Relaxed surfaces of MnTaP3O12 (R-3)

Miller indices refer to the conventional cell with roughly a = 8.5 Å, c = 21.7 Å. A slab's termination, or an adsorbate's site, needn't be the most stable one. Unless it was free, the lattice is the bulk crystal's, which may come from another functional.

A (01-12) slab (4 Mn, 48 O, 12 P and 4 Ta atoms), relaxed in r2SCAN with the first 50 atoms held:
68
Lattice="8.3056 0 0 0 8.7903 0 0 0 26.8872" pbc="T T F"
O 3.342 2.088 6.121
O 0.228 6.113 6.215
O 2.602 6.078 7.215
P 1.053 5.695 7.336
P 2.971 1.513 7.409
O 3.243 8.708 7.449
O 1.143 4.144 7.6
O 1.445 1.571 7.777
Ta 4.046 7.068 7.95
Mn 0.066 2.759 8.063
O 6.884 3.898 8.125
O 7.117 1.326 8.176
O 5.716 8.08 8.307
O 4.938 5.345 8.365
O 3.877 2.06 8.563
O 0.699 6.385 8.707
P 6.492 0.347 9.148
P 5.966 4.516 9.192
O 3.521 7.199 9.712
O 0.257 2.819 9.812
O 7.587 8.375 9.933
O 6.74 5.575 10.002
O 5.38 3.53 10.179
O 5.596 0.927 10.269
Mn 4.153 2.097 10.391
O 2.708 3.324 10.494
Ta 0 6.66 10.5
O 2.966 0.684 10.643
P 1.233 3.471 10.799
O 0.934 4.978 10.919
P 3.046 7.975 10.957
O 1.581 7.56 11.186
O 3.935 7.568 12.111
O 0.863 2.852 12.159
O 7.443 6.882 12.228
O 4.37 2.165 12.276
O 6.724 2.173 13.201
P 5.259 1.758 13.43
O 7.372 4.755 13.468
P 7.072 6.262 13.589
O 5.339 0.259 13.745
Ta 0 3.073 13.887
O 5.597 6.409 13.893
Mn 4.153 7.636 13.996
O 2.709 0.016 14.118
O 2.926 6.203 14.209
O 1.565 4.158 14.385
O 0.718 1.358 14.454
O 8.048 6.914 14.575
O 4.784 2.534 14.675
P 1.813 0.595 15.238
P 2.332 5.217 15.223
O 7.605 3.349 15.681
O 4.427 7.674 15.826
O 3.358 4.387 16.044
O 2.59 1.651 16.081
O 1.187 8.407 16.211
O 1.411 5.837 16.28
Mn 8.23 6.98 16.325
Ta 4.259 2.662 16.438
O 6.857 8.168 16.61
O 7.149 5.595 16.776
O 5.06 1.025 16.945
P 7.249 4.045 17.048
P 5.33 8.219 16.98
O 5.701 3.656 17.171
O 8.076 3.639 18.171
O 4.966 7.642 18.27

A (01-12) slab with H added as an adsorbate (1 H, 4 Mn, 48 O, 12 P and 4 Ta atoms, net moment 1 μB), relaxed in r2SCAN with the first 50 atoms held:
69
Lattice="8.3056 0 0 0 8.7903 0 0 0 26.8872" pbc="T T F"
O 3.342 2.088 6.121
O 0.228 6.113 6.215
O 2.602 6.078 7.215
P 1.053 5.695 7.336
P 2.971 1.513 7.409
O 3.243 8.708 7.449
O 1.143 4.144 7.6
O 1.445 1.571 7.777
Ta 4.046 7.068 7.95
Mn 0.066 2.759 8.063
O 6.884 3.898 8.125
O 7.117 1.326 8.176
O 5.716 8.08 8.307
O 4.938 5.345 8.365
O 3.877 2.06 8.563
O 0.699 6.385 8.707
P 6.492 0.347 9.148
P 5.966 4.516 9.192
O 3.521 7.199 9.712
O 0.257 2.819 9.812
O 7.587 8.375 9.933
O 6.74 5.575 10.002
O 5.38 3.53 10.179
O 5.596 0.927 10.269
Mn 4.153 2.097 10.391
O 2.708 3.324 10.494
Ta 0 6.66 10.5
O 2.966 0.684 10.643
P 1.233 3.471 10.799
O 0.934 4.978 10.919
P 3.046 7.975 10.957
O 1.581 7.56 11.186
O 3.935 7.568 12.111
O 0.863 2.852 12.159
O 7.443 6.882 12.228
O 4.37 2.165 12.276
O 6.724 2.173 13.201
P 5.259 1.758 13.43
O 7.372 4.755 13.468
P 7.072 6.262 13.589
O 5.339 0.259 13.745
Ta 0 3.073 13.887
O 5.597 6.409 13.893
Mn 4.153 7.636 13.996
O 2.709 0.016 14.118
O 2.926 6.203 14.209
O 1.565 4.158 14.385
O 0.718 1.358 14.454
O 8.048 6.914 14.575
O 4.784 2.534 14.675
P 1.807 0.595 15.24
P 2.313 5.228 15.217
O 7.611 3.37 15.695
O 4.43 7.689 15.854
O 2.597 1.694 16.04
O 3.393 4.406 16.019
O 1.474 5.809 16.339
O 1.248 8.44 16.263
Ta 4.223 2.71 16.414
Mn 8.301 6.976 16.482
O 6.831 8.212 16.715
P 5.342 8.31 16.92
O 7.158 5.545 16.977
O 4.953 1.013 17.094
P 7.265 4.001 17.1
O 5.693 3.598 17.2
O 8.058 3.46 18.198
O 4.918 7.651 18.283
H 5.294 6.766 18.383

A (01-12) slab (4 Mn, 48 O, 12 P and 4 Ta atoms), relaxed in HSE06+D4 with the first 50 atoms held:
68
Lattice="8.3056 0 0 0 8.7903 0 0 0 26.8872" pbc="T T F"
O 3.342 2.088 6.121
O 0.228 6.113 6.215
O 2.602 6.078 7.215
P 1.053 5.695 7.336
P 2.971 1.513 7.409
O 3.243 8.708 7.449
O 1.143 4.144 7.6
O 1.445 1.571 7.777
Ta 4.046 7.068 7.95
Mn 0.066 2.759 8.063
O 6.884 3.898 8.125
O 7.117 1.326 8.176
O 5.716 8.08 8.307
O 4.938 5.345 8.365
O 3.877 2.06 8.563
O 0.699 6.385 8.707
P 6.492 0.347 9.148
P 5.966 4.516 9.192
O 3.521 7.199 9.712
O 0.257 2.819 9.812
O 7.587 8.375 9.933
O 6.74 5.575 10.002
O 5.38 3.53 10.179
O 5.596 0.927 10.269
Mn 4.153 2.097 10.391
O 2.708 3.324 10.494
Ta 0 6.66 10.5
O 2.966 0.684 10.643
P 1.233 3.471 10.799
O 0.934 4.978 10.919
P 3.046 7.975 10.957
O 1.581 7.56 11.186
O 3.935 7.568 12.111
O 0.863 2.852 12.159
O 7.443 6.882 12.228
O 4.37 2.165 12.276
O 6.724 2.173 13.201
P 5.259 1.758 13.43
O 7.372 4.755 13.468
P 7.072 6.262 13.589
O 5.339 0.259 13.745
Ta 0 3.073 13.887
O 5.597 6.409 13.893
Mn 4.153 7.636 13.996
O 2.709 0.016 14.118
O 2.926 6.203 14.209
O 1.565 4.158 14.385
O 0.718 1.358 14.454
O 8.048 6.914 14.575
O 4.784 2.534 14.675
P 1.812 0.596 15.231
P 2.329 5.216 15.216
O 7.612 3.352 15.667
O 4.432 7.685 15.802
O 3.345 4.379 16.037
O 2.594 1.641 16.074
O 1.179 8.405 16.193
O 1.407 5.849 16.261
Mn 8.23 6.984 16.306
Ta 4.255 2.66 16.427
O 6.86 8.167 16.565
O 7.151 5.6 16.731
O 5.065 1.03 16.919
P 7.241 4.059 17.021
P 5.341 8.227 16.952
O 5.697 3.666 17.131
O 8.058 3.66 18.149
O 4.986 7.648 18.236

A (01-12) slab with H added as an adsorbate (1 H, 4 Mn, 48 O, 12 P and 4 Ta atoms, net moment 1 μB), relaxed in HSE06+D4 with the first 50 atoms held:
69
Lattice="8.3056 0 0 0 8.7903 0 0 0 26.8872" pbc="T T F"
O 3.342 2.088 6.121
O 0.228 6.113 6.215
O 2.602 6.078 7.215
P 1.053 5.695 7.336
P 2.971 1.513 7.409
O 3.243 8.708 7.449
O 1.143 4.144 7.6
O 1.445 1.571 7.777
Ta 4.046 7.068 7.95
Mn 0.066 2.759 8.063
O 6.884 3.898 8.125
O 7.117 1.326 8.176
O 5.716 8.08 8.307
O 4.938 5.345 8.365
O 3.877 2.06 8.563
O 0.699 6.385 8.707
P 6.492 0.347 9.148
P 5.966 4.516 9.192
O 3.521 7.199 9.712
O 0.257 2.819 9.812
O 7.587 8.375 9.933
O 6.74 5.575 10.002
O 5.38 3.53 10.179
O 5.596 0.927 10.269
Mn 4.153 2.097 10.391
O 2.708 3.324 10.494
Ta 0 6.66 10.5
O 2.966 0.684 10.643
P 1.233 3.471 10.799
O 0.934 4.978 10.919
P 3.046 7.975 10.957
O 1.581 7.56 11.186
O 3.935 7.568 12.111
O 0.863 2.852 12.159
O 7.443 6.882 12.228
O 4.37 2.165 12.276
O 6.724 2.173 13.201
P 5.259 1.758 13.43
O 7.372 4.755 13.468
P 7.072 6.262 13.589
O 5.339 0.259 13.745
Ta 0 3.073 13.887
O 5.597 6.409 13.893
Mn 4.153 7.636 13.996
O 2.709 0.016 14.118
O 2.926 6.203 14.209
O 1.565 4.158 14.385
O 0.718 1.358 14.454
O 8.048 6.914 14.575
O 4.784 2.534 14.675
P 1.807 0.595 15.234
P 2.314 5.227 15.21
O 7.612 3.366 15.681
O 4.441 7.694 15.832
O 2.602 1.686 16.032
O 3.388 4.398 16.008
O 1.243 8.44 16.248
O 1.482 5.818 16.325
Ta 4.219 2.711 16.402
Mn 0 6.972 16.473
O 6.825 8.19 16.723
P 5.341 8.313 16.904
O 7.179 5.531 16.965
O 4.959 1.016 17.065
P 7.261 3.993 17.082
O 5.69 3.598 17.17
O 8.042 3.438 18.178
O 4.889 7.662 18.258
H 5.272 6.786 18.383
